Relaxed surfaces of Sr4Sb6O19 (Pn-3)

Miller indices refer to the conventional cell with roughly a = 9.4 Å. A slab's termination, or an adsorbate's site, needn't be the most stable one. Unless it was free, the lattice is the bulk crystal's, which may come from another functional.

A (201) slab (114 O, 36 Sb and 24 Sr atoms), relaxed in r2SCAN:
174
Lattice="9.4298 0 0 0 21.0856 0 0 0 28.3019" pbc="T T F"
O 4.729 6.956 7.273
O 7.799 8.227 7.434
O 4.518 0.12 7.744
O 4.625 14.906 7.723
O 1.872 20.311 7.939
Sr 5.615 12.796 8.208
O 2.109 5.398 8.27
Sb 3.934 5.673 8.327
Sb 8.908 9.315 8.389
O 4.72 3.914 8.469
O 0.77 10.742 8.473
O 0.626 19.82 8.518
Sr 1.363 17.428 8.727
O 4.559 10.799 8.762
Sb 6.392 21.022 8.782
Sr 5.482 8.763 8.875
O 7.692 10.699 9.015
O 3.808 17.531 9.222
Sb 3.333 20.974 9.199
Sr 1.363 3.317 9.311
Sb 4.456 15.712 9.401
O 2.456 15.342 9.503
O 6.311 1.803 9.602
O 7.733 13.3 9.603
O 6.48 15.838 9.592
O 3.282 1.787 9.669
Sb 9.085 11.978 9.741
O 0.262 1.278 9.842
O 9.317 15.592 9.817
O 9.382 8.266 9.914
O 1.283 12.94 9.885
O 4.613 6.526 9.964
Sb 4.821 2.898 10.194
O 4.584 13.69 10.247
O 4.973 20.406 10.162
Sb 0.196 20.548 10.425
O 7.645 20.532 10.384
Sr 3.322 11.322 10.546
Sr 7.998 6.052 10.664
O 2.236 20.346 10.656
Sb 7.711 15.032 10.796
O 0.221 18.561 10.793
O 6.049 4.3 10.947
Sb 1.352 14.746 10.927
O 3.416 4.162 10.959
O 9.374 4.238 11.007
O 9.361 10.996 11.36
O 4.449 15.988 11.467
Sr 8.123 2.312 11.556
O 7.424 8.887 11.562
Sr 3.36 18.236 11.555
Sb 4.645 5.57 11.701
O 1.895 9.168 11.669
O 4.636 8.942 11.825
Sb 9.369 9.053 11.781
O 9.211 14.04 11.909
O 1.482 16.463 11.93
O 4.972 1.964 11.989
O 7.878 16.516 12.123
O 6.183 6.633 12.229
O 2.58 13.842 12.153
Sb 4.603 14.155 12.159
O 6.597 14.184 12.151
O 9.412 0.138 12.268
O 3.085 6.558 12.387
O 9.403 7.223 12.541
Sb 0.023 17.615 12.544
Sr 6.209 20.64 12.49
O 4.644 12.218 12.557
Sr 1.301 4.706 12.842
Sb 6.171 8.45 13.029
Sb 3.126 8.454 13.051
O 1.357 18.919 13.304
O 4.827 18.94 13.256
O 8.129 18.952 13.259
Sr 1.305 12.012 13.386
O 4.628 4.664 13.456
O 9.365 9.626 13.683
O 3.133 10.309 13.72
O 2.786 2.733 13.827
Sb 4.779 2.749 13.775
O 6.765 2.693 13.833
O 6.251 10.243 13.827
O 4.759 14.936 13.974
Sr 6.143 17.207 14.004
Sb 0.021 20.284 13.982
O 0.061 2.637 14.054
O 4.654 7.906 14.248
Sb 4.694 11.344 14.32
Sr 8.001 14.422 14.298
O 9.386 16.692 14.327
O 7.894 0.299 14.475
O 1.929 7.81 14.475
Sb 9.366 7.794 14.526
O 7.38 7.85 14.469
O 1.582 0.234 14.582
O 4.78 0.917 14.619
O 0.087 5.879 14.845
Sr 3.41 19.616 14.916
O 3.358 12.71 14.998
O 6.016 12.676 15.043
O 9.318 12.688 15.046
Sb 1.589 2.088 15.251
Sb 7.974 2.093 15.273
Sr 3.414 5.837 15.46
O 0.071 19.41 15.744
O 4.741 3.32 15.761
Sr 7.935 10.989 15.812
Sb 4.692 14.014 15.758
O 1.63 3.985 15.915
O 4.733 10.405 16.034
O 7.962 3.91 16.073
Sb 0.112 17.474 16.143
O 2.135 17.787 16.149
O 6.267 15.113 16.179
O 7.548 17.444 16.151
O 9.173 8.579 16.312
O 3.233 15.165 16.372
O 4.934 17.588 16.393
Sb 4.775 1.49 16.521
O 0.079 1.601 16.477
O 2.82 1.374 16.633
Sb 0.07 4.973 16.601
O 6.721 1.655 16.74
Sr 6.022 8.231 16.746
Sr 1.355 13.393 16.747
O 0.266 15.641 16.835
O 4.783 20.633 16.942
O 4.77 6.305 17.295
O 1.299 6.381 17.343
O 8.095 6.243 17.355
Sb 3.363 16.882 17.375
O 4.493 13.067 17.509
Sb 6.434 16.596 17.505
Sr 6.146 4.491 17.638
O 2.478 11.282 17.646
Sr 1.393 20.307 17.756
Sb 4.519 11.08 17.877
O 6.5 11.096 17.918
Sb 9.324 7.645 18.108
O 9.172 11.222 18.14
O 0.131 17.938 18.055
O 0.101 4.017 18.338
O 4.763 2.277 18.387
O 3.432 18.688 18.417
O 4.453 9.264 18.46
O 4.827 16.036 18.485
O 1.433 8.756 18.633
Sb 5.06 19.651 18.561
O 7.834 8.74 18.7
O 7.665 15.791 18.71
O 6.411 18.328 18.699
O 2.259 16.286 18.799
Sb 0.259 15.916 18.901
Sr 3.352 7.226 18.991
Sb 1.382 10.654 19.103
O 0.907 14.097 19.08
O 6.453 20.929 19.287
Sr 8.663 1.779 19.427
Sb 7.752 10.606 19.519
O 0.156 20.829 19.54
Sr 3.352 14.2 19.575
O 9.425 6.628 19.833
O 4.089 11.809 19.784
O 3.945 20.887 19.828
Sb 5.236 1.228 19.912
Sb 0.781 4.87 19.975
O 2.605 5.145 20.032
Sr 8.53 18.833 20.094
O 2.843 11.317 20.363
O 0.197 10.423 20.558
O 0.09 16.723 20.579
O 6.346 2.316 20.868
O 9.416 3.587 21.029
